Relaxed structures: Fm-3m ThN(111) on P63/mmc AuSn(10-11)

8 cells of ThN(111) on 3 of AuSn(10-11), with [10-1] along [2-1-1-3]; the film is strained by −0.7% and −4.5% in the plane and +2.9% along its normal. The learned potential PET-MAD placed the film on the substrate, for up to three pairs of terminations. DFT then relaxed up to 6 Å on each side of the interface, with the rest of the substrate held and the rest of the film rigid, and the same atoms of each slab alone.

The interface (24 Au, 32 N, 24 Sn and 32 Th atoms), relaxed in r2SCAN+rVV10:
112
Lattice="2.1671 6.7296 0 -10.8357 6.7296 0 0 0 38.4" pbc="T T F"
Au -8.671 5.425 7.655
Au -4.337 5.425 7.655
Au -0.002 5.425 7.655
Sn -8.669 7.922 8.448
Sn -4.335 7.922 8.448
Sn 0 7.922 8.448
Au -4.334 2.871 8.763
Au 0 2.871 8.763
Au -6.501 9.601 8.763
Sn -6.503 4.655 9.098
Sn -2.168 4.655 9.098
Sn -8.67 11.385 9.098
Au -0.004 0.54 10.351
Au -6.505 7.27 10.351
Au -2.171 7.27 10.351
Sn -4.333 3.048 11.679
Sn 0.001 3.048 11.679
Sn -6.501 9.777 11.679
Au -6.501 4.888 11.896
Au -2.167 4.888 11.896
Au -8.668 11.618 11.896
Sn -8.67 6.747 12.129
Sn -4.335 6.747 12.129
Sn -0.001 6.747 12.129
Au -2.167 2.542 13.452
Au -8.669 9.272 13.452
Au -4.334 9.272 13.452
Sn -2.141 5.146 14.706
Sn -6.48 5.159 14.679
Sn -8.625 11.882 14.704
Au -4.33 6.993 15.1
Au 0.043 6.996 15.122
Sn 0.015 2.074 15.238
Au -8.658 7.024 15.155
Sn -2.147 8.749 15.248
Sn -6.484 8.765 15.249
Au -4.309 4.528 16.397
Au -6.393 11.275 16.395
Au 0.067 4.555 16.461
Sn -4.438 7.067 17.922
Sn 0.02 7.11 17.946
Sn -8.806 7.26 17.967
Sn -6.424 4.11 18.136
Sn -2.196 4.237 18.128
Sn -8.507 11.152 18.139
Au -0.113 2.295 18.216
Au -2.104 8.895 18.241
Au -6.534 8.973 18.237
Th -4.576 4.818 20.695
Th -8.47 13.28 20.73
Th -2.207 2.253 20.792
Th -1.114 5.688 20.793
Th -7.06 7.296 20.767
Th -3.575 8.201 20.799
Th -9.493 9.785 20.846
Th -6.083 10.75 20.797
N -4.185 2.891 22.239
N -0.66 3.705 22.198
N -6.601 5.358 22.221
N -5.551 8.761 22.199
N -3.105 6.196 22.252
N 0.442 7.046 22.301
N -9.069 7.858 22.299
N -8.023 11.308 22.255
Th -0.218 1.717 23.802
Th -2.652 4.241 23.786
Th 0.866 5.082 23.792
Th -8.615 5.925 23.789
Th -5.084 6.766 23.778
Th -1.582 7.611 23.782
Th -7.519 9.286 23.799
Th -4.007 10.139 23.775
N -4.626 4.798 25.346
N -7.067 7.313 25.348
N -2.198 2.264 25.361
N -1.119 5.653 25.363
N -3.542 8.162 25.364
N -9.506 9.836 25.363
N -5.989 10.691 25.358
N -8.421 13.209 25.352
Th -4.181 2.817 26.856
Th -0.659 3.658 26.856
Th -6.619 5.341 26.856
Th -3.097 6.182 26.856
Th 0.425 7.023 26.856
Th -9.057 7.864 26.856
Th -5.535 8.706 26.856
Th -7.973 11.229 26.856
N -0.212 1.662 28.163
N -2.65 4.185 28.163
N 0.872 5.026 28.163
N -8.61 5.868 28.163
N -5.088 6.709 28.163
N -1.566 7.55 28.163
N -7.526 9.232 28.163
N -4.004 10.074 28.163
Th -2.192 2.279 30.048
Th -4.63 4.803 30.048
Th -1.108 5.644 30.048
Th -7.068 7.327 30.048
Th -3.546 8.168 30.048
Th -9.506 9.85 30.048
Th -5.984 10.691 30.048
Th -8.422 13.215 30.048
N -4.175 2.797 30.893
N -0.653 3.639 30.893
N -6.612 5.321 30.893
N -3.091 6.162 30.893
N 0.431 7.004 30.893
N -9.05 7.845 30.893
N -5.529 8.686 30.893
N -7.967 11.21 30.893

The strained slab of Fm-3m ThN(111) alone (32 N and 32 Th atoms), relaxed in r2SCAN+rVV10:
64
Lattice="2.1671 6.7296 0 -10.8357 6.7296 0 0 0 23.04" pbc="T T F"
Th -2.269 2.276 6.46
Th -4.707 4.799 6.46
Th -1.186 5.641 6.461
Th -7.145 7.323 6.46
Th -3.624 8.164 6.46
Th -9.583 9.846 6.46
Th -6.062 10.688 6.46
Th -8.5 13.211 6.46
N -4.232 2.865 7.886
N -0.71 3.707 7.886
N -6.67 5.389 7.886
N -3.148 6.23 7.886
N 0.374 7.071 7.886
N -9.107 7.912 7.886
N -5.586 8.753 7.886
N -8.024 11.277 7.886
Th -0.261 1.731 9.432
Th -2.699 4.254 9.432
Th 0.822 5.096 9.432
Th -8.659 5.937 9.432
Th -5.137 6.778 9.432
Th -1.616 7.619 9.432
Th -7.575 9.302 9.432
Th -4.054 10.143 9.432
N -2.238 2.284 10.98
N -4.676 4.807 10.98
N -1.154 5.649 10.98
N -7.114 7.331 10.98
N -3.592 8.172 10.98
N -9.552 9.854 10.98
N -6.03 10.696 10.98
N -8.468 13.219 10.98
Th -4.222 2.83 12.489
Th -0.7 3.671 12.489
Th -6.66 5.353 12.489
Th -3.139 6.195 12.489
Th 0.383 7.036 12.489
Th -9.098 7.877 12.489
Th -5.577 8.718 12.489
Th -8.015 11.242 12.489
N -0.253 1.674 13.796
N -2.691 4.198 13.796
N 0.83 5.039 13.796
N -8.651 5.88 13.796
N -5.129 6.721 13.796
N -1.608 7.563 13.796
N -7.567 9.245 13.796
N -4.046 10.086 13.796
Th -2.233 2.292 15.681
Th -4.671 4.816 15.681
Th -1.149 5.657 15.681
Th -7.109 7.339 15.681
Th -3.588 8.18 15.681
Th -9.547 9.863 15.681
Th -6.026 10.704 15.681
Th -8.464 13.228 15.681
N -4.216 2.81 16.526
N -0.694 3.651 16.526
N -6.654 5.334 16.526
N -3.132 6.175 16.526
N 0.389 7.016 16.526
N -9.092 7.857 16.526
N -5.57 8.698 16.526
N -8.008 11.222 16.526

The interface (24 Au, 32 N, 24 Sn and 32 Th atoms), relaxed in r2SCAN+rVV10:
112
Lattice="2.1671 6.7296 0 -10.8357 6.7296 0 0 0 35.84" pbc="T T F"
Sn -8.665 8.024 6.529
Sn -4.331 8.024 6.529
Sn 0.004 8.024 6.529
Au -4.325 3.176 6.837
Au 0.009 3.176 6.837
Au -6.492 9.905 6.837
Sn -6.492 4.809 6.907
Sn -2.158 4.809 6.907
Sn -8.659 11.538 6.907
Au 0.001 0.571 8.254
Au -6.501 7.3 8.254
Au -2.167 7.3 8.254
Sn -4.332 3.061 9.635
Sn 0.003 3.061 9.635
Sn -6.499 9.79 9.635
Au -6.5 4.897 9.818
Au -2.166 4.897 9.818
Au -8.667 11.627 9.818
Sn -8.666 6.765 10.028
Sn -4.332 6.765 10.028
Sn 0.002 6.765 10.028
Au -2.167 2.542 11.403
Au -8.669 9.272 11.403
Au -4.334 9.272 11.403
Sn -8.635 11.863 12.639
Sn -6.434 5.11 12.683
Sn -2.147 5.125 12.655
Au -8.588 6.937 12.938
Au -4.309 6.968 13.026
Au -0.018 6.956 13.025
Sn 0.015 1.994 13.236
Sn -6.472 8.81 13.226
Sn -2.156 8.79 13.203
Au -4.211 4.512 14.428
Au 0.139 4.474 14.399
Au -6.4 11.263 14.427
Sn -9.244 7.212 15.647
Sn -0.719 6.978 15.813
Sn -4.55 7.78 15.76
Sn -1.994 3.636 16.001
Sn -8.516 10.822 16.181
Sn -6.117 4.584 16.399
Au -2.201 9.127 16.826
Au -6.128 9.752 16.921
Au 0.266 2.536 17.005
Au -3.086 5.88 17.032
Au -6.97 7.083 17.012
Au 1.555 6.489 17.093
Th -6.763 12.209 19.173
Th 0.46 4.664 19.332
Th -7.921 8.854 19.299
Th -3.005 3.774 19.386
Th -5.352 6.316 19.4
Th -1.836 7.19 19.372
Th -4.311 9.63 19.361
Th -0.64 1.305 19.543
N -6.381 10.277 20.741
N -4.976 4.342 20.828
N -7.486 6.854 20.752
N -9.829 9.451 20.797
N -8.728 12.711 20.764
N -1.443 5.201 20.86
N -3.837 7.716 20.851
N -2.59 1.851 20.958
Th -6.979 4.914 22.316
Th -9.392 7.422 22.346
Th -5.897 8.262 22.328
Th -8.307 10.795 22.33
Th -1.001 3.235 22.39
Th -3.435 5.746 22.356
Th 0.085 6.575 22.397
Th -2.374 9.11 22.375
N -0.536 1.253 23.945
N -3.007 3.774 23.945
N 0.566 4.612 23.937
N -5.434 6.296 23.91
N -1.901 7.139 23.935
N -7.847 8.818 23.908
N -4.366 9.665 23.914
N -6.758 12.187 23.907
Th -2.532 1.795 25.426
Th -4.97 4.319 25.426
Th -1.448 5.16 25.426
Th -7.408 6.842 25.426
Th -3.886 7.683 25.426
Th -9.846 9.366 25.426
Th -6.325 10.207 25.426
Th -8.763 12.731 25.426
N -1.001 3.163 26.734
N -6.961 4.845 26.734
N -3.439 5.687 26.734
N 0.082 6.528 26.734
N -9.399 7.369 26.734
N -5.877 8.21 26.734
N -2.356 9.051 26.734
N -8.315 10.734 26.734
Th -0.543 1.257 28.618
Th -2.981 3.781 28.618
Th 0.54 4.622 28.618
Th -5.419 6.304 28.618
Th -1.898 7.146 28.618
Th -7.857 8.828 28.618
Th -4.336 9.669 28.618
Th -6.774 12.193 28.618
N -2.526 1.775 29.464
N -4.964 4.299 29.464
N -1.442 5.14 29.464
N -7.402 6.823 29.464
N -3.88 7.664 29.464
N -9.84 9.346 29.464
N -6.318 10.187 29.464
N -8.757 12.711 29.464
